Relaxed structures from a DFT study of an S vacancy near the interface of h-BN on monolayer MoS2

They can include metastable forms and reference structures, such as a clean host or a free molecule. Learned potentials proposed many of the starting structures, and made any amorphous part.

A periodic cell (B126Mo26N126S51, charge -1, net moment 1 μB), relaxed in HSE06+D3(BJ):
329
Lattice="11.4384 0 0 0 19.8119 0 0 0 16.3476" pbc="T T T"
S 4.523 0.384 1.538
S 1.444 1.149 1.537
S 9.799 1.916 1.535
S 6.718 2.683 1.541
S 0.578 4.213 1.541
S 8.916 4.97 1.547
S 11.128 7.251 1.547
S 9.357 13.315 1.548
S 3.202 14.842 1.543
S 0.123 15.609 1.54
S 8.48 16.375 1.537
S 5.4 17.138 1.536
S 2.32 17.9 1.535
S 10.678 18.667 1.533
S 7.598 19.433 1.534
S 3.652 3.454 1.556
S 5.821 5.773 1.569
S 2.834 6.536 1.57
S 7.971 8.005 1.587
S 1.967 9.518 1.574
S 10.248 10.275 1.559
S 7.1 10.995 1.592
S 4.087 11.748 1.573
S 1.016 12.553 1.562
S 6.278 14.079 1.551
Mo 11.119 0.637 3.065
Mo 8.04 1.402 3.066
Mo 4.964 2.162 3.075
Mo 1.886 2.928 3.073
Mo 10.246 3.694 3.069
Mo 7.159 4.452 3.084
Mo 4.094 5.226 3.105
Mo 1.021 5.989 3.077
Mo 9.363 6.737 3.086
Mo 3.268 8.276 3.133
Mo 0.147 9.014 3.084
Mo 8.479 9.771 3.097
Mo 2.338 11.293 3.11
Mo 10.686 12.059 3.084
Mo 7.598 12.816 3.089
Mo 4.517 13.58 3.087
Mo 1.443 14.347 3.079
Mo 9.8 15.106 3.071
Mo 6.719 15.87 3.07
Mo 3.639 16.632 3.069
Mo 0.559 17.395 3.067
Mo 8.919 18.159 3.065
Mo 5.84 18.921 3.066
Mo 2.761 19.683 3.067
Mo 6.263 7.468 3.173
Mo 5.367 10.547 3.177
S 4.522 0.376 4.601
S 1.44 1.142 4.599
S 9.8 1.911 4.597
S 6.725 2.664 4.606
S 3.644 3.426 4.614
S 0.569 4.205 4.602
S 8.928 4.957 4.606
S 2.769 6.503 4.636
S 11.134 7.242 4.608
S 8.064 7.999 4.648
S 1.901 9.506 4.641
S 10.257 10.279 4.615
S 7.181 11.049 4.649
S 1 12.576 4.621
S 9.364 13.334 4.612
S 6.282 14.098 4.609
S 3.199 14.864 4.61
S 0.119 15.621 4.604
S 8.481 16.383 4.599
S 5.4 17.143 4.6
S 2.319 17.903 4.599
S 10.677 18.668 4.597
S 7.6 19.431 4.596
S 5.855 5.693 4.663
S 4.982 8.764 4.673
S 4.076 11.836 4.668
N 6.355 0.426 7.888
N 3.904 0.898 7.949
B 9.08 1.369 7.919
B 6.627 1.842 7.897
B 4.176 2.314 7.95
N 7.99 2.312 7.905
N 5.537 2.785 7.918
B 8.262 3.728 7.908
B 5.81 4.2 7.911
N 9.624 4.198 7.933
N 7.172 4.671 7.897
N 4.72 5.143 7.929
B 9.896 5.615 7.921
B 7.445 6.087 7.906
N 11.258 6.085 7.931
B 4.994 6.559 7.924
N 8.807 6.558 7.912
B 2.543 7.029 7.924
N 6.356 7.031 7.925
B 0.091 7.502 7.912
N 3.905 7.502 7.931
N 1.453 7.973 7.911
B 9.078 7.975 7.929
N 10.44 8.446 7.921
B 4.178 8.917 7.947
B 1.726 9.389 7.911
N 3.089 9.86 7.939
B 10.712 9.861 7.93
N 0.636 10.332 7.915
B 0.908 11.747 7.915
N 2.271 12.218 7.924
N 11.256 12.69 7.925
B 2.543 13.633 7.91
B 0.091 14.104 7.9
N 3.905 14.104 7.933
N 1.453 14.576 7.884
B 9.078 14.576 7.938
B 6.627 15.047 7.944
N 10.439 15.048 7.903
B 4.177 15.519 7.907
N 7.989 15.519 7.929
B 1.726 15.992 7.881
N 5.538 15.991 7.913
N 3.088 16.464 7.887
B 10.713 16.463 7.888
N 0.636 16.936 7.886
B 8.261 16.934 7.892
B 5.81 17.407 7.887
N 9.624 17.407 7.889
B 3.359 17.88 7.9
N 7.172 17.878 7.878
B 0.909 18.352 7.917
N 4.721 18.352 7.894
N 2.271 18.824 7.932
B 9.897 18.823 7.904
B 7.445 19.294 7.879
N 11.259 19.295 7.939
B 4.993 19.767 7.904
N 8.808 19.766 7.899
B 2.542 0.427 7.961
B 0.092 0.898 7.969
N 1.453 1.369 7.997
N 10.441 1.84 7.965
B 1.725 2.784 7.994
N 3.086 3.256 7.983
B 10.713 3.256 7.964
N 0.636 3.727 7.99
B 3.359 4.671 7.954
B 0.908 5.142 7.956
N 2.269 5.614 7.953
B 6.628 8.446 7.96
N 7.99 8.918 7.972
N 5.54 9.389 7.989
B 8.261 10.333 7.993
B 5.812 10.804 8.01
N 9.623 10.805 7.973
B 3.361 11.275 7.95
N 7.173 11.276 8.032
N 4.722 11.746 7.999
B 9.895 12.219 7.96
B 7.444 12.69 8.008
B 4.994 13.161 7.978
N 8.805 13.162 7.985
N 6.355 13.633 7.996
N 2.544 0.428 11.249
B 6.357 0.428 11.25
N 0.093 0.899 11.249
N 10.714 16.466 11.25
B 0.638 16.938 11.249
N 8.264 16.938 11.249
N 5.812 17.41 11.249
B 9.625 17.41 11.248
N 3.361 17.881 11.248
B 7.174 17.881 11.248
N 0.91 18.353 11.247
B 4.723 18.353 11.248
B 2.272 18.825 11.248
N 9.897 18.825 11.247
N 7.446 19.296 11.248
B 11.259 19.296 11.247
N 4.995 19.768 11.249
B 8.808 19.768 11.248
B 3.906 0.9 11.251
B 1.455 1.371 11.251
N 9.08 1.371 11.251
N 6.629 1.843 11.254
B 10.442 1.843 11.252
N 4.178 2.315 11.256
B 7.991 2.315 11.255
N 1.727 2.787 11.256
B 5.54 2.787 11.258
B 3.089 3.258 11.26
N 10.714 3.258 11.257
B 0.638 3.73 11.26
N 8.263 3.73 11.261
N 5.812 4.202 11.265
B 9.625 4.202 11.262
N 3.361 4.673 11.267
B 7.174 4.673 11.267
N 0.91 5.145 11.267
B 4.723 5.145 11.271
B 2.272 5.617 11.271
N 9.897 5.617 11.268
N 7.446 6.088 11.274
B 11.259 6.089 11.27
N 4.995 6.56 11.278
B 8.808 6.56 11.274
N 2.544 7.032 11.278
B 6.357 7.032 11.28
N 0.093 7.504 11.275
B 3.906 7.504 11.281
B 1.455 7.975 11.278
N 9.081 7.975 11.278
N 6.629 8.447 11.284
B 10.442 8.447 11.277
N 4.178 8.919 11.285
B 7.991 8.919 11.281
N 1.727 9.39 11.279
B 5.54 9.39 11.284
B 3.089 9.862 11.281
N 10.715 9.862 11.276
B 0.638 10.334 11.276
N 8.263 10.334 11.279
N 5.812 10.805 11.281
B 9.625 10.805 11.275
N 3.361 11.277 11.277
B 7.174 11.277 11.277
N 0.91 11.749 11.271
B 4.723 11.749 11.276
B 2.272 12.22 11.271
N 9.898 12.221 11.269
N 7.446 12.692 11.27
B 11.259 12.692 11.266
N 4.995 13.164 11.269
B 8.808 13.164 11.266
N 2.544 13.636 11.264
B 6.357 13.636 11.265
N 0.093 14.108 11.259
B 3.906 14.107 11.262
B 1.455 14.579 11.258
N 9.081 14.58 11.258
N 6.629 15.051 11.257
B 10.442 15.051 11.255
N 4.178 15.523 11.255
B 7.991 15.523 11.255
N 1.727 15.994 11.252
B 5.54 15.994 11.254
B 3.089 16.466 11.251
B 2.545 0.43 14.532
B 0.095 0.901 14.523
N 3.906 0.901 14.547
N 1.456 1.372 14.498
N 10.444 1.843 14.531
B 1.728 2.787 14.514
N 3.089 3.259 14.536
B 10.716 3.258 14.545
N 0.639 3.73 14.523
N 7.176 11.278 14.539
B 7.447 12.692 14.531
N 8.808 13.165 14.538
N 6.358 13.635 14.529
N 6.358 0.429 14.606
B 9.083 1.372 14.577
B 6.63 1.844 14.606
B 4.178 2.316 14.559
N 7.993 2.315 14.601
N 5.54 2.787 14.595
B 8.265 3.73 14.612
B 5.813 4.202 14.622
N 9.627 4.201 14.586
B 3.362 4.673 14.585
N 7.176 4.673 14.637
B 0.911 5.145 14.576
N 4.723 5.145 14.62
N 2.272 5.616 14.595
B 9.899 5.617 14.612
B 7.448 6.089 14.645
N 11.261 6.088 14.604
B 4.997 6.561 14.647
N 8.81 6.561 14.635
B 2.546 7.032 14.641
N 6.359 7.033 14.647
B 0.094 7.504 14.636
N 1.456 7.976 14.65
B 9.082 7.977 14.627
B 6.632 8.448 14.634
N 10.443 8.448 14.627
B 4.181 8.92 14.649
N 7.993 8.921 14.604
N 5.542 9.392 14.635
N 3.091 9.863 14.636
B 10.715 9.864 14.619
N 0.639 10.335 14.635
B 8.265 10.335 14.573
B 5.815 10.806 14.582
N 9.626 10.807 14.574
B 3.364 11.278 14.612
N 4.726 11.749 14.568
B 0.911 11.75 14.626
N 2.274 12.221 14.617
B 9.898 12.222 14.572
N 11.259 12.693 14.604
B 4.997 13.163 14.559
B 2.546 13.636 14.614
B 0.094 14.108 14.615
N 3.908 14.107 14.585
N 1.456 14.58 14.628
B 9.081 14.579 14.57
B 6.63 15.05 14.562
N 10.442 15.051 14.601
B 4.18 15.522 14.597
N 7.991 15.522 14.57
B 1.728 15.995 14.621
N 5.541 15.994 14.585
N 3.09 16.467 14.611
B 10.716 16.466 14.608
N 0.639 16.939 14.609
B 8.264 16.937 14.601
B 5.813 17.409 14.606
N 9.626 17.41 14.602
B 3.362 17.883 14.593
N 7.175 17.881 14.612
B 0.912 18.355 14.574
N 4.724 18.354 14.598
N 2.273 18.827 14.559
B 9.9 18.826 14.586
B 7.448 19.297 14.613
N 11.261 19.298 14.55
B 4.996 19.77 14.589
N 8.81 19.769 14.591
N 3.908 7.504 14.653
B 1.729 9.392 14.65

A periodic cell (B126Mo26N126S51, charge -2, net moment 2 μB), relaxed in HSE06+D3(BJ):
329
Lattice="11.4384 0 0 0 19.8119 0 0 0 16.3476" pbc="T T T"
S 1.042 0.649 1.549
S 9.41 1.416 1.542
S 6.756 10.519 1.546
S 3.677 11.275 1.55
S 0.604 12.037 1.54
S 8.956 12.812 1.534
S 5.87 13.576 1.532
S 2.794 14.337 1.53
S 11.156 15.102 1.528
S 8.071 15.873 1.527
S 4.989 16.638 1.527
S 1.915 17.398 1.529
S 10.277 18.165 1.53
S 7.195 18.935 1.531
S 4.111 19.703 1.536
S 6.316 2.18 1.552
S 3.223 2.998 1.581
S 0.217 3.742 1.583
S 8.532 4.462 1.561
S 5.386 5.231 1.586
S 10.801 6.717 1.587
S 7.657 7.488 1.565
S 4.524 8.197 1.584
S 1.509 8.938 1.583
S 9.852 9.763 1.558
Mo 10.718 0.124 3.069
Mo 7.641 0.894 3.068
Mo 4.555 1.656 3.083
Mo 1.484 2.412 3.099
Mo 9.853 3.182 3.089
Mo 6.767 3.949 3.093
Mo 8.983 6.232 3.1
Mo 5.898 6.988 3.107
Mo 11.169 8.51 3.106
Mo 8.088 9.273 3.086
Mo 5.004 10.021 3.089
Mo 1.92 10.781 3.087
Mo 10.278 11.554 3.074
Mo 7.194 12.312 3.067
Mo 4.114 13.072 3.066
Mo 1.035 13.832 3.062
Mo 9.392 14.6 3.059
Mo 6.31 15.364 3.058
Mo 3.232 16.122 3.058
Mo 0.155 16.884 3.059
Mo 8.513 17.652 3.058
Mo 5.432 18.417 3.059
Mo 2.356 19.17 3.067
Mo 3.691 4.703 3.184
Mo 0.616 5.464 3.184
Mo 2.812 7.742 3.183
S 1.036 0.617 4.608
S 9.399 1.395 4.603
S 6.325 2.16 4.604
S 8.534 4.448 4.617
S 7.663 7.502 4.628
S 9.84 9.79 4.62
S 6.762 10.544 4.611
S 3.681 11.299 4.605
S 0.6 12.063 4.605
S 8.953 12.826 4.598
S 5.871 13.587 4.594
S 2.793 14.345 4.593
S 11.154 15.106 4.59
S 8.07 15.874 4.589
S 4.99 16.636 4.588
S 1.914 17.389 4.593
S 10.274 18.154 4.592
S 7.195 18.924 4.591
S 4.117 19.678 4.599
S 3.242 2.893 4.653
S 0.159 3.659 4.655
S 5.48 5.214 4.659
S 2.374 5.97 4.685
S 10.717 6.75 4.662
S 4.596 8.264 4.658
S 1.476 9.035 4.658
B 5.118 0.114 7.89
N 8.931 0.112 7.897
B 2.668 0.586 7.902
N 6.48 0.584 7.892
B 0.218 1.058 7.906
N 4.03 1.057 7.915
N 1.579 1.529 7.935
B 9.205 1.529 7.886
B 6.752 2.002 7.894
N 10.567 2 7.913
B 4.301 2.474 7.949
N 8.115 2.472 7.891
N 5.663 2.944 7.939
B 10.841 3.416 7.94
B 8.388 3.888 7.904
N 9.75 4.358 7.932
N 7.297 4.83 7.929
B 10.023 5.773 7.939
B 7.57 6.245 7.92
N 8.932 6.716 7.918
N 6.48 7.188 7.936
B 9.205 8.13 7.906
B 6.753 8.602 7.91
N 10.567 8.602 7.923
B 4.301 9.072 7.929
N 8.115 9.075 7.901
B 1.85 9.544 7.921
N 5.663 9.546 7.917
N 3.212 10.017 7.912
B 10.838 10.017 7.912
N 0.761 10.49 7.912
B 8.388 10.49 7.915
B 5.937 10.961 7.911
N 9.749 10.963 7.926
B 3.485 11.431 7.888
N 7.299 11.434 7.935
B 1.033 11.904 7.898
N 4.848 11.905 7.906
N 2.395 12.377 7.885
B 10.021 12.377 7.944
N 11.382 12.85 7.931
B 5.12 13.319 7.918
B 2.668 13.791 7.884
B 0.215 14.264 7.927
N 4.03 14.263 7.901
N 1.577 14.736 7.898
B 4.303 15.678 7.899
N 5.664 16.149 7.937
B 1.85 16.151 7.885
N 3.212 16.622 7.877
B 10.837 16.622 7.935
N 0.76 17.094 7.899
B 5.936 17.565 7.916
N 9.747 17.565 7.946
B 3.485 18.038 7.872
N 7.297 18.036 7.935
B 1.033 18.51 7.882
N 4.847 18.509 7.888
N 2.395 18.982 7.874
B 10.02 18.981 7.906
B 7.569 19.453 7.899
N 11.382 19.453 7.896
B 1.852 2.945 7.98
N 3.213 3.415 8.011
N 0.763 3.886 8.002
B 5.935 4.36 7.951
B 3.484 4.831 8.024
B 1.035 5.301 8.013
N 4.846 5.302 8.007
N 11.384 6.244 7.987
B 5.118 6.716 7.973
B 2.667 7.186 8.002
B 0.218 7.658 7.957
N 4.029 7.659 7.986
N 1.579 8.13 7.976
B 7.571 12.848 7.96
N 8.932 13.321 7.983
N 6.481 13.792 7.965
B 9.204 14.735 7.983
B 6.753 15.206 7.966
N 10.565 15.208 7.966
N 8.114 15.678 7.994
B 8.386 17.093 7.958
N 2.396 5.773 8.054
N 5.119 13.318 11.249
B 8.932 13.318 11.249
N 2.668 13.79 11.248
B 6.481 13.79 11.247
N 0.217 14.262 11.246
B 4.03 14.261 11.246
B 1.579 14.733 11.245
N 9.204 14.733 11.244
N 6.753 15.205 11.243
B 10.566 15.205 11.244
N 4.302 15.677 11.243
B 8.115 15.677 11.243
N 1.851 16.149 11.243
B 5.664 16.149 11.243
B 3.213 16.62 11.243
N 10.839 16.621 11.243
B 0.762 17.092 11.244
N 8.387 17.092 11.243
N 5.936 17.564 11.243
B 9.749 17.564 11.244
N 3.485 18.035 11.245
B 7.298 18.036 11.245
N 1.034 18.507 11.247
B 4.847 18.508 11.246
B 2.396 18.979 11.249
N 10.021 18.979 11.248
N 7.57 19.451 11.249
N 5.119 0.11 11.252
B 8.932 0.111 11.252
N 2.668 0.582 11.256
B 6.481 0.583 11.254
N 0.217 1.054 11.258
B 4.03 1.054 11.259
B 1.579 1.526 11.262
N 9.204 1.526 11.259
N 6.753 1.997 11.261
B 10.566 1.998 11.263
N 4.302 2.469 11.268
B 8.115 2.469 11.264
N 1.851 2.94 11.273
B 5.664 2.941 11.268
B 3.213 3.413 11.275
N 10.838 3.412 11.272
B 0.761 3.884 11.277
N 8.387 3.884 11.271
N 5.936 4.356 11.275
B 9.749 4.356 11.275
N 3.485 4.827 11.283
B 7.298 4.827 11.275
N 1.034 5.299 11.284
B 4.847 5.299 11.28
B 2.396 5.771 11.284
N 10.021 5.771 11.279
N 7.57 6.242 11.277
B 11.383 6.242 11.282
N 5.119 6.714 11.281
B 8.932 6.714 11.277
N 2.668 7.186 11.285
B 6.481 7.186 11.277
N 0.217 7.658 11.281
B 4.029 7.657 11.281
B 1.579 8.129 11.281
N 9.204 8.129 11.275
N 6.753 8.601 11.273
B 10.566 8.601 11.275
N 4.302 9.073 11.274
B 8.115 9.072 11.27
N 1.851 9.545 11.273
B 5.664 9.544 11.27
B 3.213 10.016 11.27
N 10.838 10.016 11.268
B 0.762 10.488 11.266
N 8.387 10.488 11.263
N 5.936 10.96 11.261
B 9.749 10.959 11.261
N 3.485 11.431 11.261
B 7.298 11.431 11.258
N 1.034 11.903 11.258
B 4.847 11.903 11.257
B 2.396 12.374 11.255
N 10.022 12.375 11.254
N 7.57 12.847 11.251
B 11.383 12.846 11.252
B 11.383 19.451 11.251
N 3.213 3.412 14.548
B 7.571 12.846 14.539
N 8.932 13.318 14.512
N 6.481 13.789 14.524
B 9.203 14.732 14.501
B 6.753 15.203 14.514
N 10.564 15.205 14.516
N 8.114 15.675 14.485
N 5.664 16.146 14.541
B 10.836 16.619 14.546
B 8.386 17.09 14.523
N 9.747 17.562 14.537
N 7.297 18.033 14.549
B 5.118 0.11 14.607
N 8.931 0.108 14.602
B 2.668 0.583 14.604
N 6.48 0.581 14.609
B 0.217 1.054 14.606
N 4.03 1.054 14.593
N 1.579 1.525 14.584
B 9.204 1.525 14.627
B 6.752 1.998 14.622
N 10.567 1.996 14.609
B 4.301 2.47 14.581
N 8.115 2.468 14.63
B 1.852 2.941 14.569
N 5.663 2.941 14.59
B 10.84 3.412 14.604
N 0.763 3.883 14.564
B 8.387 3.884 14.633
B 5.935 4.356 14.597
N 9.75 4.354 14.615
B 3.485 4.827 14.57
N 7.297 4.827 14.617
B 1.034 5.298 14.585
N 4.846 5.299 14.565
N 2.396 5.77 14.588
B 10.022 5.77 14.621
B 7.569 6.242 14.633
N 11.383 6.241 14.591
B 5.118 6.713 14.596
N 8.932 6.713 14.636
B 2.667 7.185 14.596
N 6.48 7.185 14.619
B 0.217 7.655 14.613
N 4.029 7.656 14.587
N 1.578 8.128 14.597
B 9.204 8.128 14.644
B 6.752 8.6 14.636
N 10.566 8.6 14.628
B 4.301 9.07 14.621
N 8.115 9.073 14.64
B 1.85 9.542 14.626
N 5.663 9.544 14.623
N 3.212 10.015 14.625
B 10.838 10.015 14.626
N 0.761 10.488 14.623
B 8.387 10.488 14.613
B 5.936 10.958 14.611
N 9.749 10.96 14.599
B 3.485 11.43 14.631
N 7.298 11.432 14.581
B 1.033 11.902 14.617
N 4.847 11.903 14.605
N 2.395 12.375 14.622
B 10.02 12.375 14.564
N 11.382 12.847 14.572
B 5.12 13.317 14.577
B 2.668 13.789 14.608
B 0.215 14.261 14.562
N 4.03 14.261 14.585
N 1.577 14.733 14.587
B 4.302 15.675 14.581
B 1.85 16.148 14.596
N 3.212 16.619 14.602
N 0.76 17.091 14.582
B 5.936 17.562 14.566
B 3.485 18.034 14.612
B 1.033 18.506 14.606
N 4.847 18.505 14.598
N 2.395 18.978 14.616
B 10.02 18.977 14.586
B 7.569 19.449 14.595
N 11.382 19.449 14.601

A periodic cell (B126Mo26N126S51, charge -2), relaxed in HSE06+D3(BJ):
329
Lattice="11.4384 0 0 0 19.8119 0 0 0 16.3476" pbc="T T T"
S 1.277 0.327 1.549
S 9.646 1.077 1.541
S 6.546 1.852 1.539
S 4.828 7.831 1.549
S 7.02 10.169 1.544
S 3.934 10.924 1.534
S 0.861 11.678 1.532
S 9.213 12.46 1.529
S 6.126 13.229 1.522
S 3.042 13.992 1.52
S 11.404 14.754 1.521
S 8.321 15.526 1.519
S 5.232 16.301 1.518
S 2.154 17.063 1.522
S 10.52 17.825 1.526
S 7.434 18.596 1.523
S 4.341 19.384 1.528
S 3.447 2.722 1.595
S 0.438 3.414 1.596
S 8.766 4.125 1.573
S 5.654 4.942 1.553
S 11.048 6.335 1.617
S 7.911 7.146 1.58
S 1.792 8.539 1.602
S 10.116 9.401 1.563
Mo 6.557 15.021 3.047
Mo 3.475 15.782 3.047
Mo 8.755 17.309 3.05
Mo 5.667 18.087 3.048
Mo 7.872 0.558 3.059
Mo 4.788 1.347 3.071
Mo 1.695 2.09 3.107
Mo 10.078 2.834 3.102
Mo 6.991 3.614 3.086
Mo 3.942 4.513 3.129
Mo 9.219 5.885 3.123
Mo 6.155 6.654 3.131
Mo 3.163 7.302 3.145
Mo 11.421 8.136 3.115
Mo 8.347 8.928 3.096
Mo 5.26 9.672 3.077
Mo 2.188 10.416 3.075
Mo 10.538 11.2 3.069
Mo 7.449 11.966 3.061
Mo 4.367 12.723 3.053
Mo 1.288 13.48 3.051
Mo 9.642 14.252 3.051
Mo 0.398 16.541 3.051
Mo 2.59 18.843 3.06
Mo 10.955 19.596 3.069
Mo 0.828 5.089 3.251
S 1.275 0.283 4.61
S 9.624 1.043 4.605
S 6.549 1.826 4.595
S 3.485 2.633 4.611
S 8.748 4.097 4.629
S 1.773 8.641 4.624
S 10.108 9.443 4.625
S 7.013 10.204 4.608
S 3.935 10.95 4.593
S 0.865 11.704 4.593
S 9.21 12.478 4.589
S 6.122 13.242 4.583
S 3.043 13.999 4.579
S 11.404 14.755 4.58
S 8.318 15.527 4.579
S 5.232 16.299 4.576
S 2.156 17.051 4.582
S 10.514 17.808 4.586
S 7.43 18.584 4.58
S 4.351 19.365 4.586
S 0.371 3.289 4.684
S 5.691 4.86 4.657
S 2.603 5.628 4.707
S 10.945 6.407 4.69
S 7.914 7.167 4.654
S 4.83 7.933 4.663
B 5.04 0.213 7.912
N 8.852 0.212 7.919
B 2.59 0.686 7.891
N 6.402 0.684 7.917
B 0.139 1.158 7.898
N 3.951 1.156 7.904
N 1.501 1.629 7.911
B 9.126 1.629 7.904
B 6.674 2.1 7.895
N 10.488 2.1 7.921
B 4.223 2.573 7.911
N 8.037 2.571 7.903
N 5.585 3.044 7.905
B 8.31 3.988 7.916
B 5.857 4.46 7.916
N 7.22 4.93 7.921
B 7.493 6.345 7.928
B 5.04 6.817 7.949
N 6.402 7.288 7.926
B 9.127 8.23 7.942
B 6.675 8.702 7.902
B 4.223 9.173 7.926
N 8.037 9.174 7.905
B 1.772 9.644 7.944
N 5.585 9.646 7.899
N 3.133 10.117 7.922
B 10.76 10.116 7.921
N 0.683 10.589 7.918
B 8.309 10.589 7.891
B 5.858 11.061 7.889
N 9.671 11.061 7.897
B 3.407 11.532 7.887
N 7.22 11.534 7.894
B 0.955 12.003 7.876
N 4.769 12.006 7.895
N 2.317 12.476 7.875
B 9.942 12.477 7.887
B 7.492 12.949 7.916
N 11.304 12.949 7.874
B 5.042 13.42 7.915
N 8.853 13.422 7.918
B 2.591 13.892 7.876
N 6.403 13.893 7.947
B 0.138 14.364 7.872
N 3.952 14.364 7.915
N 1.501 14.836 7.872
B 9.125 14.836 7.93
N 10.486 15.308 7.905
B 4.225 15.779 7.931
B 1.773 16.251 7.878
N 3.135 16.722 7.91
B 10.759 16.723 7.9
N 0.683 17.194 7.879
N 9.669 17.666 7.932
B 3.407 18.138 7.905
B 0.955 18.61 7.875
N 4.769 18.608 7.938
N 2.318 19.081 7.883
B 9.942 19.082 7.907
B 7.491 19.553 7.931
N 11.304 19.553 7.886
B 1.773 3.045 7.952
N 3.134 3.517 7.962
B 10.762 3.516 7.955
N 0.684 3.988 8.001
N 9.672 4.458 7.963
B 3.405 4.932 7.984
B 0.957 5.402 8.031
N 4.767 5.403 7.961
N 2.317 5.874 8.047
B 9.945 5.873 7.986
N 11.305 6.345 8.042
N 8.855 6.816 7.964
B 2.589 7.288 8.012
B 0.139 7.759 8.009
N 3.95 7.76 7.976
N 1.5 8.231 8.014
N 10.488 8.702 7.971
B 6.675 15.308 7.968
N 8.036 15.78 7.975
N 5.586 16.25 7.976
B 8.308 17.195 7.96
B 5.857 17.666 7.962
N 7.219 18.137 7.972
B 7.221 11.536 11.249
N 0.957 12.008 11.248
B 4.77 12.007 11.248
B 2.319 12.479 11.246
N 9.945 12.479 11.244
N 7.494 12.951 11.241
B 11.307 12.951 11.243
N 5.042 13.423 11.24
B 8.856 13.422 11.24
N 2.591 13.895 11.239
B 6.404 13.894 11.238
N 0.141 14.366 11.238
B 3.953 14.366 11.238
B 1.502 14.838 11.237
N 9.128 14.838 11.236
N 6.677 15.31 11.235
B 10.489 15.31 11.237
N 4.225 15.781 11.236
B 8.038 15.781 11.236
N 1.774 16.253 11.237
B 5.587 16.253 11.236
B 3.136 16.725 11.238
N 10.762 16.725 11.238
B 0.685 17.197 11.24
N 8.311 17.197 11.238
N 5.859 17.668 11.239
B 9.672 17.669 11.24
N 3.408 18.14 11.243
B 7.221 18.14 11.242
N 0.957 18.612 11.246
B 4.77 18.612 11.245
B 2.319 19.084 11.249
N 9.945 19.084 11.247
N 7.494 19.555 11.248
N 5.042 0.215 11.253
B 8.855 0.215 11.252
N 2.591 0.686 11.258
B 6.404 0.687 11.255
N 0.14 1.158 11.261
B 3.953 1.159 11.261
B 1.502 1.63 11.266
N 9.128 1.63 11.262
N 6.676 2.102 11.264
B 10.489 2.102 11.267
N 4.225 2.573 11.271
B 8.038 2.574 11.267
N 1.774 3.045 11.277
B 5.587 3.045 11.271
B 3.136 3.517 11.278
N 10.761 3.517 11.277
B 0.685 3.989 11.281
N 8.31 3.988 11.275
N 5.859 4.46 11.278
B 9.672 4.46 11.278
N 3.408 4.932 11.285
B 7.221 4.932 11.277
N 0.957 5.404 11.287
B 4.77 5.403 11.282
B 2.319 5.875 11.285
N 9.944 5.875 11.281
N 7.493 6.347 11.277
B 11.306 6.347 11.283
N 5.042 6.819 11.28
B 8.855 6.818 11.277
N 2.591 7.29 11.283
B 6.404 7.29 11.275
N 0.14 7.762 11.279
B 3.953 7.762 11.278
B 1.502 8.234 11.277
N 9.127 8.234 11.271
N 6.676 8.706 11.268
B 10.489 8.705 11.271
N 4.225 9.178 11.268
B 8.038 9.177 11.265
N 1.774 9.649 11.267
B 5.587 9.649 11.263
B 3.136 10.12 11.262
N 10.762 10.121 11.261
B 0.685 10.592 11.259
N 8.311 10.592 11.255
N 5.859 11.064 11.253
B 9.672 11.064 11.253
N 3.408 11.536 11.251
B 11.306 19.556 11.251
N 11.309 6.348 14.55
N 6.407 13.897 14.523
B 9.129 14.84 14.537
B 6.679 15.312 14.496
B 4.229 15.783 14.534
N 8.04 15.783 14.488
N 5.589 16.254 14.487
B 8.312 17.198 14.509
B 5.861 17.669 14.51
N 9.673 17.67 14.542
N 7.222 18.141 14.503
N 4.772 18.612 14.545
B 5.044 0.216 14.59
N 8.856 0.215 14.582
B 2.594 0.689 14.624
N 6.406 0.686 14.589
B 0.143 1.161 14.622
N 3.955 1.159 14.616
N 1.505 1.632 14.619
B 9.13 1.631 14.617
B 6.679 2.103 14.632
N 10.492 2.103 14.611
B 4.227 2.576 14.629
N 8.041 2.574 14.629
B 1.777 3.048 14.607
N 5.589 3.047 14.636
N 3.138 3.52 14.604
B 10.766 3.519 14.601
N 0.688 3.991 14.577
B 8.315 3.991 14.63
B 5.862 4.463 14.639
N 9.676 4.462 14.594
B 3.411 4.935 14.612
N 7.225 4.934 14.63
B 0.96 5.406 14.579
N 4.772 5.407 14.612
N 2.321 5.878 14.598
B 9.949 5.877 14.584
B 7.497 6.349 14.625
B 5.044 6.821 14.618
N 8.859 6.82 14.594
B 2.593 7.292 14.585
N 6.407 7.292 14.623
B 0.143 7.762 14.56
N 3.954 7.764 14.59
N 1.504 8.235 14.553
B 9.131 8.234 14.6
B 6.679 8.706 14.631
N 10.492 8.706 14.569
B 4.227 9.178 14.608
N 8.041 9.178 14.62
B 1.776 9.649 14.583
N 5.589 9.651 14.623
N 3.137 10.122 14.594
B 10.764 10.12 14.594
N 0.686 10.593 14.588
B 8.313 10.593 14.617
B 5.862 11.066 14.614
N 9.674 11.066 14.604
B 3.41 11.536 14.607
N 7.224 11.539 14.603
B 0.959 12.008 14.612
N 4.773 12.01 14.594
N 2.321 12.481 14.607
B 9.946 12.481 14.598
B 7.496 12.953 14.565
N 11.308 12.953 14.604
B 5.045 13.424 14.56
N 8.857 13.426 14.558
B 2.594 13.896 14.595
B 0.141 14.368 14.597
N 3.956 14.368 14.552
N 1.504 14.839 14.595
N 10.49 15.312 14.56
B 1.777 16.255 14.591
N 3.139 16.725 14.559
B 10.762 16.727 14.57
N 0.686 17.198 14.594
B 3.411 18.141 14.576
B 0.959 18.613 14.613
N 2.322 19.084 14.611
B 9.946 19.085 14.584
B 7.495 19.556 14.562
N 11.308 19.556 14.613
